Relaxed structures from a DFT study of HI adsorbed on Si-terminated hexagonal MoSi2(10-11)

They can include metastable forms and reference structures, such as a clean host or a free molecule. Learned potentials proposed many of the starting structures, and made any amorphous part.

A slab (HIMo18Si42), relaxed in rev-vdW-DF2 with the first 27 atoms held:
62
Lattice="10.3614 0 0 -1.1248 10.3002 0 0 0 22.5" pbc="T T F"
Si 4.466 0.665 6
Si 9.451 2.389 6.018
Si 7.545 4.098 6
Si 2.169 5.822 6.018
Si 0.262 7.532 6
Si 5.248 9.255 6.018
Si 1.502 1.751 6.596
Si 4.58 5.184 6.596
Si 7.659 8.617 6.596
Si 7.383 1.099 7.139
Mo 5.476 2.832 7.148
Si 0.1 4.532 7.139
Mo 8.555 6.265 7.148
Si 3.179 7.965 7.139
Mo 1.273 9.699 7.148
Mo 9.818 0.487 7.717
Mo 2.536 3.92 7.717
Mo 5.614 7.354 7.717
Si 3.408 1.566 8.296
Mo 8.417 3.292 8.287
Si 6.487 4.999 8.296
Mo 1.134 6.726 8.287
Si -0.796 8.433 8.296
Mo 4.213 10.159 8.287
Si 0.491 2.657 8.839
Si 3.57 6.09 8.839
Si 6.649 9.524 8.839
Si 1.387 0.371 9.374
Si 6.362 2.099 9.431
Si 4.468 3.803 9.369
Si 9.448 5.538 9.431
Si 7.553 7.239 9.362
Si 2.152 8.976 9.422
Si 8.767 1.487 10.09
Si 1.491 4.909 10.088
Si 4.552 8.35 10.066
Mo 2.343 2.549 10.465
Mo 5.417 5.994 10.481
Mo 8.519 9.423 10.481
Si 4.273 0.832 10.597
Si 7.347 4.272 10.573
Si 0.06 7.68 10.63
Mo 2.51 7.07 11.13
Mo 6.716 0.193 11.187
Mo 9.784 3.638 11.194
Mo 5.249 3.059 11.608
Mo 8.311 6.488 11.592
Mo 1.067 9.923 11.615
Si 0.326 1.296 11.827
Si 3.371 4.716 11.845
Si 6.411 8.125 11.79
Si 7.644 2.455 12.247
Si 3.47 9.243 12.228
Si 0.34 5.83 12.369
Si 8.774 0.103 12.809
Si 3.222 1.754 12.829
Si 1.489 3.433 12.813
Si 6.3 5.162 12.837
Si 4.544 6.871 12.842
Si 9.036 8.502 12.875
H 0.154 9.091 13.198
I 0.819 6.273 14.86

A slab (HIMo18Si42), relaxed in rev-vdW-DF2 with the first 27 atoms held:
62
Lattice="10.3614 0 0 -1.1248 10.3002 0 0 0 22.5" pbc="T T F"
Si 4.466 0.665 6
Si 9.451 2.389 6.018
Si 7.545 4.098 6
Si 2.169 5.822 6.018
Si 0.262 7.532 6
Si 5.248 9.255 6.018
Si 1.502 1.751 6.596
Si 4.58 5.184 6.596
Si 7.659 8.617 6.596
Si 7.383 1.099 7.139
Mo 5.476 2.832 7.148
Si 0.1 4.532 7.139
Mo 8.555 6.265 7.148
Si 3.179 7.965 7.139
Mo 1.273 9.699 7.148
Mo 9.818 0.487 7.717
Mo 2.536 3.92 7.717
Mo 5.614 7.354 7.717
Si 3.408 1.566 8.296
Mo 8.417 3.292 8.287
Si 6.487 4.999 8.296
Mo 1.134 6.726 8.287
Si -0.796 8.433 8.296
Mo 4.213 10.159 8.287
Si 0.491 2.657 8.839
Si 3.57 6.09 8.839
Si 6.649 9.524 8.839
Si 1.39 0.369 9.369
Si 6.369 2.104 9.431
Si 4.474 3.806 9.362
Si 9.435 5.543 9.422
Si 7.545 7.237 9.374
Si 2.158 8.966 9.431
Si 8.773 1.476 10.088
Si 1.473 4.916 10.066
Si 4.563 8.354 10.089
Mo 2.338 2.56 10.481
Mo 5.44 5.989 10.48
Mo 8.501 9.415 10.464
Si 4.269 0.838 10.573
Si 7.342 4.247 10.631
Si 0.07 7.698 10.596
Mo 9.793 3.636 11.129
Mo 6.706 0.205 11.195
Mo 2.513 7.059 11.187
Mo 5.232 3.054 11.592
Mo 8.35 6.489 11.615
Mo 1.045 9.925 11.608
Si 0.292 1.282 11.845
Si 3.332 4.691 11.789
Si 6.484 8.163 11.827
Si 0.391 5.809 12.228
Si 3.441 9.322 12.246
Si 7.623 2.396 12.369
Si 8.772 -0.001 12.813
Si 3.22 1.729 12.837
Si 1.464 3.437 12.842
Si 4.572 6.97 12.809
Si 9.38 8.619 12.829
Si 5.956 5.068 12.876
H 7.438 5.652 13.198
I 8.099 2.841 14.86

A slab (HIMo18Si42), relaxed in rev-vdW-DF2 with the first 27 atoms held:
62
Lattice="10.3614 0 0 -1.1248 10.3002 0 0 0 22.5" pbc="T T F"
Si 4.466 0.665 6
Si 9.451 2.389 6.018
Si 7.545 4.098 6
Si 2.169 5.822 6.018
Si 0.262 7.532 6
Si 5.248 9.255 6.018
Si 1.502 1.751 6.596
Si 4.58 5.184 6.596
Si 7.659 8.617 6.596
Si 7.383 1.099 7.139
Mo 5.476 2.832 7.148
Si 0.1 4.532 7.139
Mo 8.555 6.265 7.148
Si 3.179 7.965 7.139
Mo 1.273 9.699 7.148
Mo 9.818 0.487 7.717
Mo 2.536 3.92 7.717
Mo 5.614 7.354 7.717
Si 3.408 1.566 8.296
Mo 8.417 3.292 8.287
Si 6.487 4.999 8.296
Mo 1.134 6.726 8.287
Si -0.796 8.433 8.296
Mo 4.213 10.159 8.287
Si 0.491 2.657 8.839
Si 3.57 6.09 8.839
Si 6.649 9.524 8.839
Si 1.392 0.373 9.372
Si 6.364 2.106 9.429
Si 4.47 3.806 9.374
Si 9.443 5.539 9.432
Si 7.548 7.24 9.375
Si 2.161 8.971 9.431
Si 8.767 1.483 10.085
Si 1.486 4.916 10.087
Si 4.565 8.348 10.091
Mo 2.342 2.559 10.475
Mo 5.421 5.99 10.475
Mo 8.499 9.426 10.477
Si 4.273 0.838 10.593
Si 7.354 4.272 10.592
Si 0.072 7.709 10.592
Mo 6.703 0.193 11.17
Mo 9.783 3.626 11.182
Mo 2.504 7.059 11.187
Mo 5.261 3.052 11.615
Mo 8.338 6.488 11.615
Mo 1.053 9.925 11.614
Si 0.314 1.28 11.829
Si 3.401 4.714 11.83
Si 6.476 8.15 11.845
Si 7.659 2.402 12.238
Si 0.377 5.841 12.234
Si 3.453 9.278 12.243
Si 8.765 0.024 12.835
Si 3.224 1.741 12.827
Si 1.492 3.45 12.825
Si 6.307 5.168 12.824
Si 4.587 6.887 12.828
Si 9.38 8.611 12.826
H 4.443 10.06 14.074
I 5.862 0.023 15.715

A slab (HIMo18Si42), relaxed in rev-vdW-DF2 with the first 27 atoms held:
62
Lattice="10.3614 0 0 -1.1248 10.3002 0 0 0 22.5" pbc="T T F"
Si 4.466 0.665 6
Si 9.451 2.389 6.018
Si 7.545 4.098 6
Si 2.169 5.822 6.018
Si 0.262 7.532 6
Si 5.248 9.255 6.018
Si 1.502 1.751 6.596
Si 4.58 5.184 6.596
Si 7.659 8.617 6.596
Si 7.383 1.099 7.139
Mo 5.476 2.832 7.148
Si 0.1 4.532 7.139
Mo 8.555 6.265 7.148
Si 3.179 7.965 7.139
Mo 1.273 9.699 7.148
Mo 9.818 0.487 7.717
Mo 2.536 3.92 7.717
Mo 5.614 7.354 7.717
Si 3.408 1.566 8.296
Mo 8.417 3.292 8.287
Si 6.487 4.999 8.296
Mo 1.134 6.726 8.287
Si -0.796 8.433 8.296
Mo 4.213 10.159 8.287
Si 0.491 2.657 8.839
Si 3.57 6.09 8.839
Si 6.649 9.524 8.839
Si 1.395 0.372 9.362
Si 6.356 2.11 9.422
Si 4.466 3.804 9.373
Si 9.441 5.532 9.431
Si 7.548 7.236 9.369
Si 2.165 8.971 9.431
Si 8.756 1.483 10.066
Si 1.485 4.921 10.089
Si 4.57 8.343 10.089
Mo 2.361 2.556 10.48
Mo 5.422 5.982 10.464
Mo 8.496 9.427 10.481
Si 4.263 0.813 10.631
Si 7.353 4.265 10.597
Si 0.065 7.705 10.573
Mo 6.714 0.204 11.129
Mo 9.796 3.626 11.188
Mo 2.502 7.072 11.194
Mo 5.271 3.055 11.615
Mo 8.327 6.492 11.608
Mo 1.028 9.921 11.592
Si 0.253 1.258 11.789
Si 3.404 4.73 11.828
Si 6.449 8.149 11.845
Si 7.674 2.375 12.228
Si 0.362 5.89 12.246
Si 3.418 9.263 12.37
Si 8.746 0.003 12.842
Si 1.495 3.537 12.81
Si 6.3 5.186 12.828
Si 4.569 6.867 12.812
Si 9.378 8.595 12.837
Si 2.878 1.634 12.875
H 4.358 2.222 13.198
I 3.902 9.699 14.86

A slab (HIMo18Si42), relaxed in rev-vdW-DF2 with the first 27 atoms held:
62
Lattice="10.3614 0 0 -1.1248 10.3002 0 0 0 22.5" pbc="T T F"
Si 4.466 0.665 6
Si 9.451 2.389 6.018
Si 7.545 4.098 6
Si 2.169 5.822 6.018
Si 0.262 7.532 6
Si 5.248 9.255 6.018
Si 1.502 1.751 6.596
Si 4.58 5.184 6.596
Si 7.659 8.617 6.596
Si 7.383 1.099 7.139
Mo 5.476 2.832 7.148
Si 0.1 4.532 7.139
Mo 8.555 6.265 7.148
Si 3.179 7.965 7.139
Mo 1.273 9.699 7.148
Mo 9.818 0.487 7.717
Mo 2.536 3.92 7.717
Mo 5.614 7.354 7.717
Si 3.408 1.566 8.296
Mo 8.417 3.292 8.287
Si 6.487 4.999 8.296
Mo 1.134 6.726 8.287
Si -0.796 8.433 8.296
Mo 4.213 10.159 8.287
Si 0.491 2.657 8.839
Si 3.57 6.09 8.839
Si 6.649 9.524 8.839
Si 1.39 0.373 9.375
Si 6.364 2.104 9.431
Si 4.471 3.807 9.372
Si 9.443 5.54 9.429
Si 7.548 7.239 9.374
Si 2.16 8.972 9.432
Si 8.769 1.481 10.09
Si 1.485 4.916 10.085
Si 4.565 8.349 10.087
Mo 2.341 2.559 10.477
Mo 5.421 5.992 10.475
Mo 8.5 9.423 10.475
Si 4.276 0.843 10.592
Si 7.352 4.272 10.592
Si 0.071 7.706 10.593
Mo 6.707 0.193 11.188
Mo 9.781 3.627 11.17
Mo 2.501 7.059 11.182
Mo 5.257 3.058 11.614
Mo 8.34 6.485 11.615
Mo 1.056 9.921 11.615
Si 0.318 1.283 11.845
Si 3.392 4.713 11.829
Si 6.481 8.147 11.831
Si 7.657 2.412 12.24
Si 0.377 5.835 12.238
Si 3.456 9.275 12.234
Si 8.791 0.021 12.828
Si 3.221 1.744 12.827
Si 1.482 3.457 12.835
Si 6.303 5.173 12.827
Si 4.572 6.883 12.824
Si 9.385 8.601 12.825
H 8.654 3.185 14.073
I 8.951 3.448 15.716
